Relaxed structures from a DFT study of a free-standing (100) film of 6 cation layers cut from θ (C2/m) Al2O3; indexed on a 11.8 × 2.9 × 5.6 Å cell, 2×1 cell, with 1 H2O taken up on each face per 33 Å² cell

They can include metastable forms, forms that only their symmetry keeps from distorting, and reference structures, such as a clean host or a free molecule. Many lattices were held, and may come from another functional. Learned potentials proposed many of the starting structures, and made any amorphous part.

A film (24 Al, 4 H and 38 O atoms), relaxed in r2SCAN+rVV10:
66
Lattice="5.8074 0 0 0 5.6099 0 0 0 33.3" pbc="T T F"
H 2.213 1.93 6.998
H 2.207 3.462 7.005
O 2.8 2.699 7.082
O 1.42 1.439 8.98
O 4.381 1.444 9.009
O 1.42 3.926 9.005
O 4.381 3.921 9.035
Al 2.93 2.68 9.139
Al 5.798 2.678 9.278
Al 1.44 5.494 9.858
Al 4.361 5.494 9.863
O 0 5.513 10.874
O 2.897 5.512 10.851
O 2.9 2.656 11.012
O 0.004 2.654 11.076
Al 1.468 2.69 12.021
Al 4.34 2.69 12.014
Al 2.902 5.42 12.733
Al 5.807 5.414 12.739
O 1.457 4.246 12.812
O 4.348 4.246 12.806
O 1.458 1.15 12.921
O 4.347 1.151 12.918
O 2.903 5.591 14.68
O 5.805 5.588 14.674
Al 4.353 1.321 14.849
O 2.903 2.506 14.799
O 5.806 2.503 14.797
Al 1.452 1.321 14.85
Al 2.902 4.061 15.609
Al 5.806 4.058 15.608
O 1.45 4.106 16.591
O 4.355 4.106 16.591
O 1.45 1.205 16.71
O 4.355 1.205 16.71
Al 2.902 1.25 17.692
Al 5.806 1.253 17.693
O 2.902 2.805 18.503
O 5.806 2.808 18.504
Al 1.452 3.99 18.452
Al 4.353 3.99 18.451
O 2.901 5.33 18.621
O 5.807 5.332 18.627
O 1.457 4.16 20.383
O 4.347 4.161 20.379
O 1.456 1.065 20.495
O 4.348 1.065 20.489
Al 2.903 5.5 20.567
Al 5.805 5.507 20.562
Al 1.465 2.621 21.286
Al 4.336 2.621 21.28
O 5.8 2.656 22.224
O 2.904 2.653 22.288
O 2.907 5.407 22.45
O 5.804 5.407 22.426
Al 1.443 5.425 23.437
Al 4.365 5.425 23.442
Al 0.006 2.631 24.022
Al 2.874 2.629 24.161
O 1.423 1.388 24.265
O 4.384 1.384 24.295
O 1.423 3.866 24.291
O 4.384 3.87 24.32
O 3.007 2.61 26.22
H 3.599 1.846 26.294
H 3.594 3.378 26.302
